Relaxed structures: TaRhNi2

One point defect at a time was put into TaRhNi2: Ni vacancy (site 1 of 3); C interstitial. The perfect cell has 32 atoms. Its lattice was held, and the atoms relaxed.

TaRhNi2 (Amm2), relaxed in r2SCAN:
{"group": "Amm2", "cell": {"a": 4.243, "b": 5.352, "c": 9.078}, "sites": [["Ni", "2a", 0, 0, 0.4981], ["Ni", "2b", 0.5, 0, 0.1706], ["Ni", "4d", 0, 0.2394, 0.2469], ["Rh", "4e", 0.5, 0.2417, 0.4143], ["Ta", "2a", 0, 0, 0.0003], ["Ta", "2b", 0.5, 0, 0.6699]]}

TaRhNi2 (Amm2), relaxed in PBEsol:
{"group": "Amm2", "cell": {"a": 4.23, "b": 5.33, "c": 9.048}, "sites": [["Ni", "2a", 0, 0, 0.4979], ["Ni", "2b", 0.5, 0, 0.1704], ["Ni", "4d", 0, 0.2397, 0.2473], ["Rh", "4e", 0.5, 0.2417, 0.4142], ["Ta", "2a", 0, 0, 0.0003], ["Ta", "2b", 0.5, 0, 0.6696]]}

TaRhNi2 (Amm2), relaxed in r2SCAN+rVV10:
{"group": "Amm2", "cell": {"a": 4.231, "b": 5.335, "c": 9.049}, "sites": [["Ni", "2a", 0, 0, 0.498], ["Ni", "2b", 0.5, 0, 0.1706], ["Ni", "4d", 0, 0.2395, 0.2471], ["Rh", "4e", 0.5, 0.2417, 0.4142], ["Ta", "2a", 0, 0, 0.0004], ["Ta", "2b", 0.5, 0, 0.6697]]}

A neutral Ni vacancy (site 1 of 3) in TaRhNi2 (Amm2), 32-atom cell, relaxed in r2SCAN:
{"group": "Cmm2", "cell": {"a": 8.486, "b": 10.705, "c": 9.078}, "sites": [["Ni", "2b", 0, 0.5, 0.4993], ["Ni", "4c", 0.25, 0.25, 0.33], ["Ni", "4d", 0.248, 0, 0.8276], ["Ni", "4e", 0, 0.1205, 0.7546], ["Ni", "4e", 0, 0.1375, 0.249], ["Ni", "4e", 0, 0.2517, 0.002], ["Ni", "4e", 0, 0.3747, 0.2553], ["Ni", "4e", 0, 0.381, 0.7532], ["Rh", "8f", 0.2486, 0.1204, 0.5835], ["Rh", "8f", 0.25, 0.1289, 0.0865], ["Ta", "2a", 0, 0, 0.0006], ["Ta", "2b", 0, 0.5, 0.9981], ["Ta", "4c", 0.25, 0.25, 0.8302], ["Ta", "4d", 0.2418, 0, 0.3334], ["Ta", "4e", 0, 0.2474, 0.5019]]}

A neutral Ni vacancy (site 1 of 3) in TaRhNi2 (Amm2), 32-atom cell, relaxed in PBEsol:
{"group": "Cmm2", "cell": {"a": 8.459, "b": 10.66, "c": 9.048}, "sites": [["Ni", "2b", 0, 0.5, 0.4995], ["Ni", "4c", 0.25, 0.25, 0.3303], ["Ni", "4d", 0.2481, 0, 0.828], ["Ni", "4e", 0, 0.1202, 0.7538], ["Ni", "4e", 0, 0.1371, 0.2488], ["Ni", "4e", 0, 0.2515, 0.0021], ["Ni", "4e", 0, 0.3747, 0.255], ["Ni", "4e", 0, 0.3807, 0.7527], ["Rh", "8f", 0.2488, 0.1205, 0.5838], ["Rh", "8f", 0.2499, 0.3711, 0.0866], ["Ta", "2a", 0, 0, 0.0006], ["Ta", "2b", 0, 0.5, 0.9981], ["Ta", "4c", 0.25, 0.25, 0.8304], ["Ta", "4d", 0.2417, 0, 0.3338], ["Ta", "4e", 0, 0.2474, 0.5017]]}

A neutral Ni vacancy (site 1 of 3) in TaRhNi2 (Amm2), 32-atom cell, relaxed in r2SCAN+rVV10:
{"group": "Cmm2", "cell": {"a": 8.463, "b": 10.669, "c": 9.049}, "sites": [["Ni", "2b", 0, 0.5, 0.4994], ["Ni", "4c", 0.25, 0.25, 0.33], ["Ni", "4d", 0.2481, 0, 0.8277], ["Ni", "4e", 0, 0.1203, 0.7544], ["Ni", "4e", 0, 0.1375, 0.2489], ["Ni", "4e", 0, 0.2517, 0.0021], ["Ni", "4e", 0, 0.3747, 0.2553], ["Ni", "4e", 0, 0.3809, 0.753], ["Rh", "8f", 0.2486, 0.1204, 0.5836], ["Rh", "8f", 0.25, 0.3711, 0.0866], ["Ta", "2a", 0, 0, 0.0006], ["Ta", "2b", 0, 0.5, 0.998], ["Ta", "4c", 0.25, 0.25, 0.8303], ["Ta", "4d", 0.2413, 0, 0.3336], ["Ta", "4e", 0, 0.2472, 0.5017]]}

A neutral C interstitial in TaRhNi2 (Amm2), 32-atom cell, relaxed in r2SCAN:
33
Lattice="-4.2432 5.3523 0 4.2432 5.3523 0 0 0 -9.0777" pbc="T T T"
Ta -0.001 0.013 -9.062
Ni -0.001 8.045 -9.076
Ta 2.12 2.678 -7.531
Ni -2.12 5.325 -7.543
Ni 2.125 5.335 -7.537
Ta 2.12 8.006 -7.548
Ni -0.006 1.261 -6.857
Ni 0.007 4.073 -6.883
Ni -0.004 6.597 -6.878
Ni -0.006 9.412 -6.848
Rh -2.047 4.005 -5.371
Rh -2.155 6.59 -5.366
Rh 2.101 4.025 -5.332
Rh 2.131 6.605 -5.346
Ta 0.039 2.637 -4.551
Ni 0.018 5.324 -4.563
Ta -0.079 7.9 -4.62
Ni 4.186 5.352 -4.491
C 1.05 9.354 -3.685
Ni -2.043 2.646 -3.01
Ni 2.103 2.709 -2.991
Ta 2.055 5.386 -2.99
Ta -1.983 5.5 -2.954
Ni 0.002 1.419 -2.275
Ni 0.02 3.959 -2.299
Ni 0.032 6.859 -2.244
Ni -0.1 9.421 -2.232
Rh -2.116 3.982 -0.772
Rh 2.109 3.981 -0.758
Rh 2.134 6.743 -0.769
Rh -2.12 6.755 -0.747
Ni -0.004 2.684 -0.019
Ta -0.002 5.355 -0.029

A neutral C interstitial in TaRhNi2 (Amm2), 32-atom cell, relaxed in PBEsol:
33
Lattice="-4.2295 5.3299 0 4.2295 5.3299 0 0 0 -9.0485" pbc="T T T"
Ta 0 0.013 -9.032
Ta 2.113 2.667 -7.509
Ni -2.113 5.302 -7.52
Ni 2.117 5.313 -7.515
Ta 2.113 7.972 -7.526
Ni 0.005 4.053 -6.855
Ni -0.005 6.57 -6.853
Ni -0.007 1.259 -6.829
Ni -0.006 9.373 -6.822
Rh -2.047 3.989 -5.35
Rh 2.094 4.009 -5.316
Rh -2.149 6.563 -5.349
Rh 2.124 6.579 -5.328
Ni 0.017 5.3 -4.552
Ta -0.081 7.864 -4.606
Ta 0.036 2.628 -4.535
Ni 4.176 5.328 -4.483
C 1.048 9.315 -3.68
Ni -2.042 2.635 -2.999
Ni 2.097 2.699 -2.982
Ta 2.052 5.361 -2.984
Ta -1.977 5.48 -2.945
Ni 0.002 1.41 -2.266
Ni 0.019 3.943 -2.288
Ni 0.034 6.829 -2.235
Ni -0.091 9.378 -2.226
Rh -2.109 3.967 -0.771
Rh 2.105 3.965 -0.758
Rh 2.128 6.715 -0.768
Rh -2.113 6.728 -0.745
Ni -0.003 2.674 -0.02
Ta -0.001 5.334 -0.027
Ni 0 8.013 0.001

A neutral C interstitial in TaRhNi2 (Amm2), 32-atom cell, relaxed in r2SCAN+rVV10:
33
Lattice="-4.2314 5.3347 0 4.2314 5.3347 0 0 0 -9.0494" pbc="T T T"
Ta -0.001 0.013 -9.031
Ni -0.001 8.02 -9.048
Ta 2.114 2.669 -7.509
Ni -2.114 5.307 -7.52
Ni 2.118 5.318 -7.514
Ta 2.113 7.98 -7.526
Ni 0.007 4.058 -6.86
Ni -0.005 6.575 -6.857
Ni -0.007 1.259 -6.834
Ni -0.005 9.382 -6.825
Rh -2.043 3.993 -5.354
Rh 2.096 4.013 -5.315
Rh -2.15 6.568 -5.35
Rh 2.124 6.584 -5.33
Ni 0.018 5.305 -4.552
Ta -0.079 7.873 -4.607
Ta 0.038 2.629 -4.536
Ni 4.176 5.335 -4.481
C 1.047 9.324 -3.671
Ni -2.037 2.636 -3
Ni 2.098 2.701 -2.981
Ta 2.049 5.367 -2.983
Ta -1.973 5.484 -2.945
Ni 0.004 1.411 -2.268
Ni 0.02 3.943 -2.29
Ni 0.033 6.841 -2.236
Ni -0.1 9.39 -2.222
Rh -2.111 3.969 -0.772
Rh 2.102 3.967 -0.756
Rh 2.128 6.721 -0.768
Rh -2.115 6.733 -0.745
Ni -0.005 2.675 -0.02
Ta -0.003 5.338 -0.028
